Relaxed point defects in Ba2TiPdO6 (Fm-3m)

Each is one defect in a periodic cell, named by the atoms that it adds and removes. Nearby atoms may have rearranged, and its site needn't be the most stable one. Unless it was free, the lattice is the bulk crystal's, which may come from another functional.

One O vacancy (Ba16O47Pd8Ti8), relaxed in r2SCAN+rVV10:
79
Lattice="7.9774 0 -7.9774 -7.9774 -7.9774 0 0 7.9774 -7.9774" pbc="T T T"
O 0.065 0 -14.037
O 3.981 3.988 -13.981
Ba 1.983 2.031 -13.924
Ba 5.938 5.958 -13.935
O -0.018 -2.021 -11.971
O -2.028 0 -11.968
Pd -0.006 0 -11.979
O 2.004 0 -11.96
Ti 3.958 0 -11.996
O -0.018 2.021 -11.971
O 3.981 1.974 -11.967
O 1.959 3.989 -11.966
Pd 3.975 3.989 -11.966
O 5.996 3.989 -11.966
Ti 7.945 3.989 -11.966
O 3.981 6.004 -11.965
O -0.018 -3.994 -9.999
Ba 1.988 -1.989 -9.966
O -4.072 0 -10.016
O 0.027 0 -9.981
O 3.979 0 -10
Ba 1.988 1.989 -9.966
Ba 5.938 2.02 -9.997
O -0.018 3.994 -9.999
O 3.981 3.99 -9.951
Ba 1.983 5.946 -10.009
Ba -2.012 -1.967 -9.944
Ba -2.012 1.967 -9.944
O 0.065 -6.059 -7.977
O -2.028 -3.991 -7.977
Pd -0.006 -4.002 -7.977
O 2.004 -3.982 -7.977
Ti 3.958 -4.018 -7.977
O -4.072 -2.038 -7.977
O 0.027 -2.003 -7.977
O 3.979 -2.022 -7.977
Pd -4.152 0 -7.977
O -1.779 0 -7.977
Ti -0.019 0 -7.977
O 2.004 0 -7.977
Pd 3.947 0 -7.977
O 5.978 0 -7.977
Ti 7.746 0 -7.977
O -4.072 2.038 -7.977
O 0.027 2.003 -7.977
O 3.979 2.022 -7.977
O -2.028 3.991 -7.977
Pd -0.006 4.002 -7.977
O 2.004 3.982 -7.977
Ti 3.958 4.018 -7.977
O 0.065 6.059 -7.977
Ba -2.039 -5.958 -5.958
O -3.996 -3.988 -6.004
O -0.018 -3.994 -5.956
Ba -2.012 -1.967 -6.011
Ba 1.988 -1.989 -5.989
O 0.027 0 -5.974
O 3.979 0 -5.955
Ba -2.012 1.967 -6.011
Ba 1.988 1.989 -5.989
O -0.018 3.994 -5.956
Ba -5.994 -2.031 -5.946
O -4.072 0 -5.939
O -3.996 -6.004 -3.988
O -6.018 -3.989 -3.989
Pd -4.002 -3.989 -3.989
O -1.981 -3.989 -3.989
Ti -0.033 -3.989 -3.989
O -3.996 -1.974 -3.99
O -0.018 -2.021 -3.984
O -2.028 0 -3.987
Pd -0.006 0 -3.976
O 2.004 0 -3.995
Ti 3.958 0 -3.959
O -0.018 2.021 -3.984
Ba -5.994 -5.946 -2.031
O -3.996 -3.99 -1.974
Ba -2.039 -2.02 -2.02
O 0.065 0 -1.918
